Relaxed point defects in PbZrO4 (P2/c)

Each is one defect in a periodic cell, named by the atoms that it adds and removes. Nearby atoms may have rearranged, and its site needn't be the most stable one. Unless it was free, the lattice is the bulk crystal's, which may come from another functional.

One Zr vacancy (O64Pb16Zr15, net moment 2 μB), relaxed in r2SCAN:
95
Lattice="9.9985 -5.8835 0.0576 -19.9971 0 -0.1152 -9.9657 11.7671 -10.776" pbc="T T T"
O -11.234 11.122 -10.477
O -25.964 11.162 -10.47
O -16.039 11.274 -10.5
O -21.043 11.093 -10.435
O -11.347 8.12 -10.327
O -16.406 8.204 -10.289
O -6.26 8.227 -10.339
O -20.477 7.85 -9.811
Pb -27.452 9.903 -9.564
Pb -17.419 10.029 -9.583
Zr -14.986 6.965 -9.489
Zr -9.97 6.948 -9.436
Zr -4.954 6.965 -9.383
Pb -12.485 9.903 -9.424
Pb -22.517 10.029 -9.404
O -19.46 7.85 -9.176
O -23.531 8.204 -8.699
O -18.705 5.238 -8.453
O -8.895 5.209 -8.495
O -3.974 5.279 -8.46
O -8.593 8.12 -8.546
O -13.68 8.227 -8.534
O -13.899 5.39 -8.43
O -11.094 6.427 -7.75
O -16.219 3.538 -7.726
O -6.457 3.547 -7.679
O -11.312 3.598 -7.665
O -16.092 6.494 -7.74
O -6.116 6.466 -7.716
O -1.265 3.478 -7.649
O -21.263 6.329 -7.629
Zr -19.987 4.944 -6.986
Pb -12.464 1.866 -6.765
Pb -2.476 1.885 -6.725
Pb 2.516 1.93 -6.681
Zr -14.997 4.828 -6.74
Zr -9.983 4.865 -6.735
Zr -5.017 4.851 -6.721
Pb -7.403 1.849 -6.623
O -8.653 3.511 -5.911
O -18.663 3.569 -5.91
O -13.625 3.568 -5.884
O -3.637 3.616 -5.859
O -13.95 0.575 -5.845
O -8.875 0.612 -5.809
O -3.894 0.603 -5.762
O 1.114 0.578 -5.757
O -16.117 5.327 -5.068
O -11.116 5.304 -5.065
O -16.299 2.325 -5.015
O -11.313 2.298 -4.965
O -20.995 5.251 -5.03
O -6.132 5.298 -5.004
O -1.371 2.256 -4.898
O -6.263 2.378 -4.925
Pb -22.451 4.01 -4.186
Zr -14.985 1.03 -4.106
Zr -10.003 1.016 -4.071
Pb -17.529 3.979 -4.142
Pb -12.441 3.979 -4.069
Zr -4.987 1.03 -4.048
Zr 0.029 1.016 -4.026
Pb -7.519 4.01 -4.026
O -18.658 2.298 -3.246
O -13.672 2.325 -3.197
O -8.603 2.256 -3.198
O -3.711 2.378 -3.171
O -13.841 -0.585 -3.15
O -8.856 -0.58 -3.089
O -3.856 -0.557 -3.086
O 1.023 -0.632 -3.124
O -16.02 0.575 -2.366
O -6.348 -2.315 -2.27
O -11.087 0.578 -2.339
O -6.079 0.603 -2.334
O -1.099 0.612 -2.287
O -11.319 -2.372 -2.243
O -1.309 -2.314 -2.244
O 3.661 -2.267 -2.18
Pb -7.508 -4.018 -1.389
Pb -2.491 -3.953 -1.357
Pb 7.428 -4.035 -1.416
Zr -4.976 -1.055 -1.414
Zr -14.956 -1.033 -1.433
Zr -9.99 -1.019 -1.419
Pb 2.501 -3.999 -1.314
Zr 0.014 -0.94 -1.168
O -18.707 0.446 -0.64
O -13.516 -2.337 -0.475
O -8.661 -2.285 -0.489
O -3.858 -5.301 -0.38
O 6.119 -5.273 -0.357
O 1.289 -2.406 -0.39
O -3.753 -2.345 -0.428
O 1.12 -5.34 -0.346
